Relaxed point defects in SbK3S3 (P213)

Each is one defect in a periodic cell, named by the atoms that it adds and removes. Nearby atoms may have rearranged, and its site needn't be the most stable one. Unless it was free, the lattice is the bulk crystal's, which may come from another functional.

One K vacancy (K47S48Sb16, charge -1), relaxed in r2SCAN+rVV10:
111
Lattice="9.3874 -9.3874 -9.3874 9.3874 9.3874 -9.3874 9.3874 -9.3874 9.3874" pbc="T T T"
K 15.754 1.669 -15.741
K 18.21 -4.138 -14.611
S 16.402 -1.386 -14.398
S 21.108 -3.313 -13.738
K 14.745 -4.038 -13.456
K 13.522 -0.569 -13.501
S 14.391 2.325 -12.676
S 17.402 -4.987 -11.728
Sb 11.444 -2.636 -11.435
Sb 20.839 -2.632 -11.415
K 17.125 -1.656 -11.078
S 13.776 -2.382 -10.771
K 13.479 -8.736 -10.019
K 14.653 -5.276 -9.955
K 13.456 0.633 -9.994
S 16.481 -7.989 -9.687
S 16.467 1.408 -9.689
S 25.788 -7.828 -9.566
S 11.748 -6.103 -9.107
S 21.154 -6.087 -9.08
S 11.78 3.299 -9.073
K 9.857 -8.915 -8.92
K 19.365 -8.807 -8.809
K 9.965 0.593 -8.809
K 8.757 -5.295 -8.737
K 18.135 -5.336 -8.718
S 9.091 -2.291 -7.989
S 18.488 -2.32 -8.032
S 9.211 7.017 -7.832
K 12.422 -3.048 -7.683
Sb 16.126 -2.071 -7.437
Sb 16.138 -11.431 -7.332
S 15.461 -4.398 -7.059
S 12.671 -9.104 -7.028
S 22.072 -9.07 -6.995
S 12.705 0.309 -6.974
Sb 11.999 -6.774 -6.779
Sb 21.415 -6.732 -6.742
Sb 12.034 2.642 -6.737
K 15.726 -7.68 -6.352
K 15.743 1.699 -6.318
S 9.672 -7.028 -6.103
S 19.083 -6.974 -6.068
S 9.697 2.379 -6.088
K 18.204 -13.499 -5.254
K 10.038 -10.018 -5.297
K 19.405 -9.994 -5.319
K 8.821 -4.12 -5.278
K 10.057 -0.638 -5.335
K 19.366 -0.623 -5.287
K 18.176 -4.049 -5.246
S 16.344 -1.329 -5.152
S 16.389 -10.769 -4.999
S 7.048 -1.372 -4.99
S 21.098 -12.674 -4.384
S 11.717 -3.311 -4.402
S 21.079 -3.266 -4.385
K 13.498 -9.954 -4.123
K 4.166 -0.563 -4.143
K 13.532 -0.597 -4.052
K 14.737 -13.454 -4.029
K 5.318 -4.028 -4.039
K 14.793 -3.98 -3.982
S 14.372 -7.058 -3.314
S 5.038 2.332 -3.315
S 14.393 2.305 -3.268
K 20.442 -15.739 -3.024
K 11.093 -6.349 -3.05
K 20.47 -6.314 -3.032
K 11.083 3.004 -3.006
Sb 16.701 -7.432 -2.652
Sb 7.342 -7.327 -2.639
Sb 7.362 2.068 -2.634
Sb 16.713 2.023 -2.536
S 17.388 -14.395 -2.374
S 17.442 -5.148 -2.432
S 8.004 -4.995 -2.385
S 10.787 -9.684 -2.295
S 20.182 -9.684 -2.307
S 10.747 -0.286 -2.322
Sb 11.342 -2.648 -2.075
Sb 20.794 -2.532 -2.066
K 17.118 -11.075 -1.651
K 7.7 -1.65 -1.658
S 13.785 -11.726 -1.375
S 4.377 -2.371 -1.39
S 13.625 -2.43 -1.332
K 14.635 -14.608 -0.566
K 13.438 -8.717 -0.64
K 5.274 -5.251 -0.572
K 14.722 -5.244 -0.599
K 13.49 0.59 -0.624
S 16.452 -8.029 -0.29
S 11.799 -6.068 0.304
K 9.966 -8.807 0.589
K 8.779 -5.318 0.632
K 18.149 -5.285 0.589
S 9.089 -2.305 1.405
K 12.391 -12.392 1.694
K 3.033 -3.02 1.663
K 12.455 -3.031 1.695
Sb 16.241 -2.063 2.02
Sb 16.143 -11.412 2.064
S 15.46 -13.734 2.332
S 6.097 -4.38 2.323
S 15.505 -4.381 2.304
S 12.686 -9.075 2.378
Sb 12.04 -6.737 2.637
K 15.77 -7.691 3.003
S 9.704 -6.994 3.296
S 10.946 -9.561 7.013
